Relaxed structures from a DFT study of interstitial H in GaAs (F-43m)

They can include metastable forms, forms that only their symmetry keeps from distorting, and reference structures, such as a clean host or a free molecule. Many lattices were held, and may come from another functional. Learned potentials proposed many of the starting structures, and made any amorphous part.

A supercell with the defect (32 As, 32 Ga and 1 H atoms, charge -1), relaxed in r2SCAN:
65
Lattice="0 0 -11.3358 11.3362 0 0 0 -11.3362 0" pbc="T T T"
Ga 11.332 -11.33 -11.329
Ga 11.292 -5.655 -11.325
Ga 2.821 -2.789 -11.325
Ga 8.496 -2.829 -11.33
As 1.422 -9.937 -9.901
As 7.075 -9.908 -9.929
As 4.235 -7.069 -9.922
As 9.903 -7.087 -9.908
As 7.104 -4.255 -9.901
As 1.414 -4.248 -9.923
As 4.253 -1.399 -9.91
As 9.921 -1.418 -9.913
Ga 8.493 -11.329 -8.51
Ga 5.651 -8.485 -8.516
Ga 11.331 -8.51 -8.507
Ga 2.83 -5.664 -8.493
Ga 8.523 -5.661 -8.481
Ga 0.002 -2.836 -8.488
Ga 5.674 -2.828 -8.509
Ga 2.827 -0.021 -8.481
As 4.253 -9.931 -7.102
As 9.92 -9.929 -7.083
As 1.394 -7.075 -7.089
As 7.096 -7.087 -7.101
As 9.949 -4.264 -7.055
As 4.24 -4.228 -7.09
As 1.431 -1.448 -7.054
As 7.09 -1.419 -7.084
Ga 5.675 -11.33 -5.672
Ga 2.821 -8.514 -5.713
Ga 8.497 -8.51 -5.673
Ga 5.68 -5.655 -5.713
Ga 8.516 -2.836 -5.666
Ga 0.003 -0.015 -5.665
Ga 0.068 -5.623 -5.599
Ga 2.789 -2.904 -5.599
As 4.293 -7.127 -4.363
As 1.414 -9.916 -4.254
As 9.914 -7.075 -4.274
As 7.081 -4.248 -4.254
As 4.24 -1.413 -4.273
As 7.103 -9.937 -4.246
As 9.95 -1.449 -4.237
As 1.571 -4.406 -4.097
Ga 5.654 -8.487 -2.856
Ga 0.069 -2.904 -2.879
Ga 11.292 -8.513 -2.847
Ga 8.51 -5.665 -2.838
Ga 5.679 -2.789 -2.846
Ga 2.83 -0.008 -2.838
Ga 8.524 -0.021 -2.841
Ga 3.203 -6.037 -2.466
H 4.157 -6.991 -1.512
As 4.235 -9.914 -1.433
As 9.903 -9.93 -1.415
As 1.305 -7.127 -1.376
As 7.081 -7.069 -1.432
As 9.914 -4.229 -1.428
As 4.293 -4.14 -1.375
As 1.394 -1.413 -1.428
As 7.095 -1.399 -1.415
Ga 5.651 -11.319 -0.018
Ga 2.812 -8.487 -0.014
Ga 8.488 -8.485 -0.017
Ga 5.654 -5.645 -0.013

A supercell with the defect (32 As, 32 Ga and 1 H atoms, charge -1), relaxed in HSE06:
65
Lattice="0 0 -11.3358 11.3362 0 0 0 -11.3362 0" pbc="T T T"
Ga 11.335 -11.332 -11.331
Ga 11.292 -5.654 -11.327
Ga 2.821 -2.789 -11.328
Ga 8.497 -2.832 -11.331
As 1.422 -9.936 -9.903
As 7.075 -9.909 -9.929
As 4.237 -7.071 -9.922
As 9.904 -7.087 -9.908
As 7.102 -4.257 -9.902
As 1.411 -4.245 -9.926
As 4.253 -1.4 -9.91
As 9.919 -1.418 -9.915
Ga 8.495 -11.33 -8.509
Ga 5.653 -8.487 -8.514
Ga 11.333 -8.509 -8.506
Ga 2.83 -5.664 -8.497
Ga 8.523 -5.662 -8.481
Ga 0.001 -2.835 -8.49
Ga 5.673 -2.831 -8.507
Ga 2.828 -0.019 -8.481
As 4.253 -9.929 -7.099
As 9.92 -9.926 -7.084
As 1.394 -7.072 -7.091
As 7.095 -7.087 -7.099
As 9.948 -4.263 -7.056
As 4.237 -4.228 -7.09
As 1.429 -1.446 -7.056
As 7.089 -1.417 -7.085
Ga 5.673 -11.332 -5.669
Ga 2.82 -8.51 -5.711
Ga 8.497 -8.509 -5.671
Ga 5.676 -5.654 -5.712
Ga 8.514 -2.835 -5.667
Ga 0.002 -0.013 -5.666
Ga 0.068 -5.621 -5.6
Ga 2.783 -2.905 -5.599
As 4.292 -7.126 -4.359
As 1.411 -9.912 -4.256
As 9.913 -7.072 -4.274
As 7.078 -4.245 -4.257
As 4.235 -1.413 -4.274
As 7.101 -9.936 -4.245
As 9.948 -1.446 -4.239
As 1.573 -4.41 -4.095
Ga 5.654 -8.487 -2.852
Ga 0.069 -2.905 -2.884
Ga 11.292 -8.51 -2.847
Ga 8.507 -5.664 -2.839
Ga 5.676 -2.789 -2.848
Ga 2.83 -0.004 -2.838
Ga 8.523 -0.02 -2.84
Ga 3.211 -6.042 -2.457
H 4.172 -7.006 -1.497
As 4.236 -9.914 -1.432
As 9.905 -9.929 -1.415
As 1.309 -7.126 -1.376
As 7.082 -7.07 -1.431
As 9.914 -4.228 -1.431
As 4.294 -4.142 -1.374
As 1.395 -1.413 -1.433
As 7.095 -1.401 -1.415
Ga 5.654 -11.322 -0.015
Ga 2.816 -8.487 -0.014
Ga 8.49 -8.487 -0.014
Ga 5.654 -5.65 -0.014

A supercell with the defect (32 As, 32 Ga and 1 H atoms, charge -1), relaxed in PBEsol:
65
Lattice="0 0 -11.3358 11.3362 0 0 0 -11.3362 0" pbc="T T T"
Ga 11.334 -11.33 -11.328
Ga 11.286 -5.654 -11.327
Ga 2.821 -2.784 -11.328
Ga 8.495 -2.829 -11.33
As 1.425 -9.937 -9.901
As 7.074 -9.908 -9.93
As 4.235 -7.068 -9.925
As 9.902 -7.089 -9.908
As 7.105 -4.257 -9.9
As 1.407 -4.241 -9.93
As 4.253 -1.399 -9.91
As 9.92 -1.419 -9.914
Ga 8.493 -11.331 -8.511
Ga 5.651 -8.486 -8.516
Ga 11.331 -8.513 -8.507
Ga 2.825 -5.66 -8.502
Ga 8.527 -5.662 -8.477
Ga 0.001 -2.835 -8.485
Ga 5.674 -2.83 -8.509
Ga 2.829 -0.024 -8.477
As 4.254 -9.93 -7.1
As 9.92 -9.933 -7.084
As 1.392 -7.071 -7.094
As 7.096 -7.088 -7.102
As 4.234 -4.227 -7.094
As 7.09 -1.419 -7.084
As 9.955 -4.268 -7.048
As 1.434 -1.454 -7.048
Ga 5.676 -11.33 -5.67
Ga 2.821 -8.51 -5.718
Ga 8.498 -8.512 -5.675
Ga 5.676 -5.654 -5.718
Ga 8.518 -2.835 -5.667
Ga 0.002 -0.019 -5.665
Ga 0.077 -5.624 -5.591
Ga 2.79 -2.911 -5.591
As 4.292 -7.126 -4.363
As 1.407 -9.907 -4.261
As 9.911 -7.071 -4.277
As 7.073 -4.241 -4.261
As 4.235 -1.408 -4.274
As 7.104 -9.936 -4.244
As 9.955 -1.454 -4.233
As 1.594 -4.428 -4.074
Ga 5.655 -8.486 -2.854
Ga 0.077 -2.911 -2.878
Ga 2.826 -11.335 -2.842
Ga 11.286 -8.51 -2.847
Ga 8.503 -5.66 -2.844
Ga 5.676 -2.784 -2.847
Ga 8.526 -0.024 -2.839
Ga 3.2 -6.034 -2.467
H 4.168 -7.002 -1.499
As 4.234 -9.909 -1.435
As 9.903 -9.93 -1.414
As 1.305 -7.126 -1.375
As 7.079 -7.068 -1.434
As 9.91 -4.228 -1.434
As 4.293 -4.14 -1.375
As 1.394 -1.409 -1.434
As 7.093 -1.398 -1.415
Ga 5.65 -11.318 -0.017
Ga 2.814 -8.486 -0.014
Ga 8.487 -8.485 -0.017
Ga 5.656 -5.647 -0.013

A supercell with the defect (32 As, 32 Ga and 1 H atoms, charge -1), relaxed in RPBE:
65
Lattice="0 0 -11.3358 11.3362 0 0 0 -11.3362 0" pbc="T T T"
Ga 11.332 -11.327 -11.328
Ga 11.282 -5.647 -11.327
Ga 2.814 -2.78 -11.33
Ga 8.492 -2.829 -11.328
As 1.428 -9.942 -9.896
As 7.074 -9.907 -9.93
As 4.233 -7.066 -9.927
As 9.904 -7.09 -9.909
As 7.109 -4.262 -9.895
As 1.409 -4.241 -9.93
As 4.255 -1.399 -9.912
As 9.92 -1.418 -9.914
Ga 8.492 -11.33 -8.512
Ga 5.65 -8.482 -8.52
Ga 11.33 -8.515 -8.509
Ga 2.825 -5.661 -8.501
Ga 8.533 -5.665 -8.471
Ga 0 -2.834 -8.487
Ga 5.676 -2.829 -8.512
Ga 2.831 -0.03 -8.472
As 4.255 -9.927 -7.102
As 9.92 -9.933 -7.084
As 1.386 -7.068 -7.096
As 7.095 -7.089 -7.101
As 4.232 -4.222 -7.096
As 7.09 -1.418 -7.084
As 9.959 -4.267 -7.045
As 1.434 -1.458 -7.045
Ga 5.676 -11.327 -5.673
Ga 2.814 -8.509 -5.722
Ga 8.495 -8.514 -5.674
Ga 5.676 -5.647 -5.722
Ga 8.517 -2.834 -5.667
Ga 0.003 -0.017 -5.665
Ga 0.084 -5.617 -5.584
Ga 2.782 -2.919 -5.583
As 4.291 -7.123 -4.371
As 1.409 -9.907 -4.259
As 9.908 -7.068 -4.282
As 7.074 -4.241 -4.259
As 4.231 -1.406 -4.281
As 7.108 -9.942 -4.24
As 9.959 -1.458 -4.234
As 1.611 -4.446 -4.056
Ga 5.654 -8.487 -2.861
Ga 11.282 -8.509 -2.854
Ga 0.084 -2.919 -2.885
Ga 5.675 -2.78 -2.854
Ga 8.503 -5.661 -2.843
Ga 2.827 0 -2.841
Ga 8.532 -0.029 -2.837
Ga 3.214 -6.047 -2.454
H 4.179 -7.013 -1.49
As 4.232 -9.908 -1.436
As 9.902 -9.927 -1.414
As 1.297 -7.123 -1.378
As 7.077 -7.067 -1.435
As 9.908 -4.222 -1.436
As 4.292 -4.132 -1.376
As 1.388 -1.406 -1.437
As 7.092 -1.398 -1.413
Ga 5.649 -11.314 -0.019
Ga 2.807 -8.487 -0.014
Ga 8.484 -8.482 -0.018
Ga 5.656 -5.641 -0.013
